Relaxed structures: In0.625Ga0.375As0.9375P0.0625/In0.4375Al0.5625As on InP(001)

Each layer is strained to the substrate's lattice, and an alloy is one quasirandom cell.

A superlattice of the two layers (Al14As46Ga9In25P2), relaxed in r2SCAN:
96
Lattice="8.3226 0 0 0 8.3226 0 0 0 35.2113" pbc="T T T"
In 8.292 4.198 0.649
Ga 4.205 4.193 0.714
In 8.247 8.278 0.692
Ga 4.239 8.28 0.761
As 2.166 4.162 2.08
As 2.161 8.32 2.083
As 6.166 4.264 2.197
P 6.157 8.217 2.195
In 6.213 2.037 3.63
Ga 6.202 6.29 3.611
In 2.107 2.079 3.658
In 2.098 6.243 3.659
As 4.273 6.251 5.12
As 8.195 6.252 5.072
As 4.168 2.077 5.242
As 8.315 2.076 5.195
In 4.206 4.204 6.741
In 8.271 4.203 6.726
In 8.279 8.285 6.738
In 4.199 8.285 6.752
As 2.084 4.269 8.266
As 2.084 8.216 8.269
As 6.233 0.002 8.387
As 6.233 4.159 8.386
In 2.112 2.076 9.735
Ga 2.111 6.247 9.722
Ga 6.226 6.241 9.733
Ga 6.217 2.08 9.753
As 0.004 6.246 11.031
As 8.217 2.072 11.142
As 4.174 6.245 11.154
As 4.272 2.072 11.266
Ga 4.202 4.195 12.58
In 8.289 4.197 12.64
Ga 4.234 8.281 12.612
In 8.244 8.28 12.664
As 2.2 0 13.991
As 2.208 4.163 14.005
As 6.113 4.268 14.117
P 6.106 8.216 14.099
In 6.148 2.032 15.536
Ga 6.14 6.297 15.525
In 2.176 2.074 15.575
In 2.162 6.251 15.574
As 8.198 6.26 16.876
As 8.313 2.072 16.992
As 4.277 6.264 17.155
As 4.176 2.066 17.272
Al 4.203 4.195 18.534
In 8.266 4.203 18.494
In 8.282 8.288 18.526
Al 4.196 8.295 18.592
As 2.172 4.277 19.909
As 6.134 4.164 20.049
As 2.16 8.215 19.973
As 6.156 0.002 20.092
In 2.124 2.107 21.408
Al 6.2 2.101 21.427
Al 2.121 6.222 21.403
Al 6.201 6.226 21.42
As 0.001 6.141 22.709
As 8.218 2.181 22.82
As 4.159 6.239 22.835
As 4.271 2.083 22.946
Al 4.187 4.193 24.245
Al 8.289 4.196 24.232
Al 4.19 8.291 24.245
In 8.286 8.289 24.241
As 2.084 4.164 25.538
As 2.186 0.001 25.634
As 6.229 4.273 25.65
As 6.127 8.216 25.746
In 2.139 2.109 27.172
In 6.194 2.107 27.172
In 2.134 6.217 27.174
Al 6.197 6.219 27.173
As 8.219 6.234 28.549
As 0.006 2.085 28.664
As 4.276 6.217 28.73
As 4.166 2.097 28.844
Al 4.193 8.288 30.125
Al 4.189 4.189 30.166
In 8.29 4.196 30.188
In 8.286 8.285 30.17
As 2.197 4.266 31.596
As 2.203 8.21 31.557
As 6.117 4.159 31.69
As 6.111 8.32 31.668
In 2.169 2.062 33.047
Al 6.172 2.073 33.037
Al 6.177 6.244 33.027
Al 2.16 6.254 33.034
As 0.001 6.254 34.245
As 8.216 2.063 34.362
As 4.179 6.25 34.508
As 4.29 2.065 34.624
